Relaxed crystal structures

NaBiS2 (C2/c), relaxed in r2SCAN:
{"group": "C2/c", "cell": {"a": 8.103, "b": 8.171, "c": 7.034, "beta": 123.88}, "sites": [["Na", "4e", 0, 0.1268, 0.25], ["Bi", "4e", 0, 0.6045, 0.25], ["S", "8f", 0.2339, 0.3886, 0.2358]]}

NaBiSe2 (C2/c), relaxed in r2SCAN:
{"group": "C2/c", "cell": {"a": 8.405, "b": 8.536, "c": 7.332, "beta": 123.8}, "sites": [["Na", "4e", 0, 0.1281, 0.25], ["Bi", "4e", 0, 0.5997, 0.25], ["Se", "8f", 0.2379, 0.3858, 0.2354]]}

Na2BiSbS4 (P2/m), relaxed in r2SCAN:
{"group": "P2/m", "cell": {"a": 6.937, "b": 4.005, "c": 7.117, "beta": 108.96}, "sites": [["Sb", "1a", 0, 0, 0], ["Bi", "1e", 0.5, 0.5, 0], ["Na", "1f", 0, 0.5, 0.5], ["Na", "1g", 0.5, 0, 0.5], ["S", "2m", 0.751, 0, 0.2376], ["S", "2n", 0.2397, 0.5, 0.2345]]}

NaLiSb2Te4 (R-3m), relaxed in r2SCAN:
{"group": "R-3m", "cell": {"a": 4.364, "c": 43.993}, "sites": [["Na", "3a", 0, 0, 0], ["Li", "3b", 0, 0, 0.5], ["Sb", "6c", 0, 0, 0.2467], ["Te", "6c", 0, 0, 0.3798], ["Te", "6c", 0, 0, 0.1274]]}

NaLiBi2Te4 (R-3m), relaxed in r2SCAN:
{"group": "R-3m", "cell": {"a": 4.442, "c": 44.233}, "sites": [["Na", "3a", 0, 0, 0], ["Li", "3b", 0, 0, 0.5], ["Bi", "6c", 0, 0, 0.2468], ["Te", "6c", 0, 0, 0.3787], ["Te", "6c", 0, 0, 0.1281]]}

NaSbTe2 (C2/c), relaxed in r2SCAN:
{"group": "C2/c", "cell": {"a": 8.879, "b": 9.274, "c": 7.738, "beta": 123.01}, "sites": [["Na", "4e", 0, 0.1387, 0.25], ["Sb", "4e", 0, 0.591, 0.25], ["Te", "8f", 0.2352, 0.3967, 0.2313]]}

NaSbTe2 (Fd-3m), relaxed in r2SCAN:
{"group": "Fd-3m", "origin": 2, "cell": {"a": 12.642}, "sites": [["Na", "16c", 0, 0, 0], ["Sb", "16d", 0.5, 0.5, 0.5], ["Te", "32e", 0.255, 0.255, 0.255]]}
